Relaxed structures from a DFT study of the reaction C2H5* → C2H5(g) (desorption of a radical) at a surface As adatom on otherwise clean GaAs(111)B-2×2

They can include metastable forms and reference structures, such as a clean host or a free molecule. Learned potentials proposed many of the starting structures, and made any amorphous part.

A slab (As48C2Ga36H23, net moment 1 μB), relaxed in r2SCAN+rVV10 with the first 45 atoms held:
109
Lattice="13.834 0 0 6.917 11.9806 0 0 0 30" pbc="T T F"
H 3.171 0.087 6
H 5.406 1.204 6
H 12.173 2.704 6
H 10.088 4.08 6
H 12.323 5.197 6
H 5.256 6.697 6
H 17.005 8.073 6
H 5.406 9.191 6
H 12.173 10.691 6
As 4.611 0 6.51
As 11.528 3.994 6.51
As 4.611 7.987 6.51
H 11.528 0 7.4
H 1.153 1.997 7.4
H 8.07 1.997 7.4
H 4.611 3.994 7.4
H 8.07 5.99 7.4
H 14.987 5.99 7.4
H 11.528 7.987 7.4
H 8.07 9.984 7.4
H 14.987 9.984 7.4
Ga 4.611 0 8.97
Ga 11.528 0 8.97
Ga 1.153 1.997 8.97
Ga 8.07 1.997 8.97
Ga 4.611 3.994 8.97
Ga 11.528 3.994 8.97
Ga 8.07 5.99 8.97
Ga 14.987 5.99 8.97
Ga 4.611 7.987 8.97
Ga 11.528 7.987 8.97
Ga 8.07 9.984 8.97
Ga 14.987 9.984 8.97
As 0 0 9.785
As 6.917 0 9.785
As 3.458 1.997 9.785
As 10.375 1.997 9.785
As 6.917 3.994 9.785
As 13.834 3.994 9.785
As 3.459 5.99 9.785
As 10.376 5.99 9.785
As 6.917 7.987 9.785
As 13.834 7.987 9.785
As 10.376 9.984 9.785
As 17.293 9.984 9.785
Ga 13.772 0.007 12.203
Ga 3.492 2.019 12.219
Ga 10.41 1.989 12.233
Ga 6.881 3.995 12.207
Ga 3.51 5.964 12.228
Ga 10.407 5.995 12.23
Ga 13.787 7.991 12.193
Ga 10.418 9.971 12.217
Ga 17.339 9.997 12.217
Ga 6.897 0.003 12.264
Ga 13.814 3.993 12.27
Ga 6.894 7.987 12.269
As 2.292 0.002 12.831
As 16.138 7.981 12.831
As 9.213 3.989 12.921
As 9.234 7.994 13.046
As 16.152 11.971 13.049
As 5.761 2.006 13.107
As 12.68 1.998 13.149
As 2.313 3.993 13.081
As 5.782 5.98 13.149
As 12.689 6.004 13.105
As 5.77 9.992 13.131
As 12.689 9.979 13.117
Ga 16.138 7.969 15.186
Ga 9.207 11.974 15.187
Ga 9.184 3.929 15.313
Ga 9.403 7.992 15.528
Ga 16.304 11.957 15.543
Ga 12.588 1.842 15.645
Ga 5.665 2.129 15.586
Ga 2.489 3.99 15.583
Ga 5.676 5.837 15.645
Ga 12.59 6.147 15.572
Ga 12.588 9.825 15.593
Ga 19.503 10.141 15.614
As 1.197 1.92 16.189
As 8.052 1.951 16.168
As 11.457 4.023 16.218
As 8.132 5.955 16.202
As 15.024 6.051 16.174
As 18.353 7.987 16.194
As 15.024 9.893 16.16
As 8.107 10.046 16.171
As 11.429 11.968 16.168
As 11.512 7.985 16.73
As 4.608 3.97 16.76
As 18.408 11.972 16.756
As 1.599 1.224 18.502
As 15.405 6.742 18.492
As 17.554 7.989 18.506
As 15.403 9.228 18.482
As 8.514 10.717 18.49
As 10.664 11.959 18.488
As 10.908 4.446 18.569
As 8.783 5.74 18.556
As 8.753 3.302 18.791
H 8.426 0.915 20.65
H 6.893 1.787 20.677
C 8.64 3.073 20.789
C 7.907 1.773 21.081
H 9.659 3.068 21.176
H 8.114 3.941 21.185
H 7.834 1.611 22.159

A slab (As48C2Ga36H23, net moment 1 μB), relaxed in r2SCAN+rVV10 with the first 45 atoms held:
109
Lattice="13.834 0 0 6.917 11.9806 0 0 0 30" pbc="T T F"
H 3.171 0.087 6
H 5.406 1.204 6
H 12.173 2.704 6
H 10.088 4.08 6
H 12.323 5.197 6
H 5.256 6.697 6
H 17.005 8.073 6
H 5.406 9.191 6
H 12.173 10.691 6
As 4.611 0 6.51
As 11.528 3.994 6.51
As 4.611 7.987 6.51
H 11.528 0 7.4
H 1.153 1.997 7.4
H 8.07 1.997 7.4
H 4.611 3.994 7.4
H 8.07 5.99 7.4
H 14.987 5.99 7.4
H 11.528 7.987 7.4
H 8.07 9.984 7.4
H 14.987 9.984 7.4
Ga 4.611 0 8.97
Ga 11.528 0 8.97
Ga 1.153 1.997 8.97
Ga 8.07 1.997 8.97
Ga 4.611 3.994 8.97
Ga 11.528 3.994 8.97
Ga 8.07 5.99 8.97
Ga 14.987 5.99 8.97
Ga 4.611 7.987 8.97
Ga 11.528 7.987 8.97
Ga 8.07 9.984 8.97
Ga 14.987 9.984 8.97
As 0 0 9.785
As 6.917 0 9.785
As 3.458 1.997 9.785
As 10.375 1.997 9.785
As 6.917 3.994 9.785
As 13.834 3.994 9.785
As 3.459 5.99 9.785
As 10.376 5.99 9.785
As 6.917 7.987 9.785
As 13.834 7.987 9.785
As 10.376 9.984 9.785
As 17.293 9.984 9.785
Ga 13.771 0.008 12.203
Ga 3.492 2.018 12.218
Ga 10.409 1.989 12.234
Ga 6.882 3.995 12.209
Ga 3.511 5.963 12.229
Ga 10.406 5.993 12.232
Ga 13.787 7.991 12.193
Ga 10.418 9.97 12.217
Ga 17.338 9.998 12.217
Ga 6.898 0.004 12.264
Ga 13.813 3.992 12.27
Ga 6.894 7.986 12.269
As 2.291 0.002 12.829
As 16.138 7.98 12.83
As 9.213 3.988 12.929
As 9.233 7.992 13.047
As 16.152 11.971 13.049
As 5.761 2.006 13.106
As 2.312 3.992 13.079
As 5.783 5.979 13.15
As 12.689 6.004 13.104
As 5.769 9.991 13.13
As 12.689 9.979 13.116
As 12.678 1.998 13.151
Ga 16.138 7.97 15.185
Ga 9.206 11.973 15.184
Ga 9.183 3.925 15.325
Ga 9.401 7.989 15.53
Ga 16.301 11.961 15.545
Ga 12.588 1.843 15.649
Ga 5.666 2.128 15.584
Ga 2.488 3.99 15.581
Ga 5.675 5.836 15.647
Ga 12.59 6.145 15.571
Ga 12.587 9.824 15.591
Ga 19.502 10.141 15.612
As 1.197 1.919 16.187
As 8.048 1.951 16.181
As 11.458 4.024 16.224
As 8.131 5.953 16.206
As 15.023 6.052 16.173
As 18.353 7.986 16.193
As 15.024 9.893 16.158
As 8.106 10.046 16.171
As 11.428 11.967 16.164
As 11.513 7.984 16.729
As 4.606 3.968 16.758
As 18.407 11.97 16.755
As 1.602 1.226 18.499
As 15.404 6.742 18.49
As 17.554 7.989 18.504
As 15.402 9.228 18.48
As 8.515 10.718 18.488
As 10.666 11.96 18.484
As 10.926 4.478 18.575
As 8.785 5.744 18.56
As 8.79 3.309 18.837
H 8.324 1.01 20.79
H 6.855 1.988 20.788
C 8.688 3.151 20.844
C 7.868 1.918 21.19
H 9.71 3.083 21.218
H 8.235 4.067 21.222
H 7.789 1.802 22.274
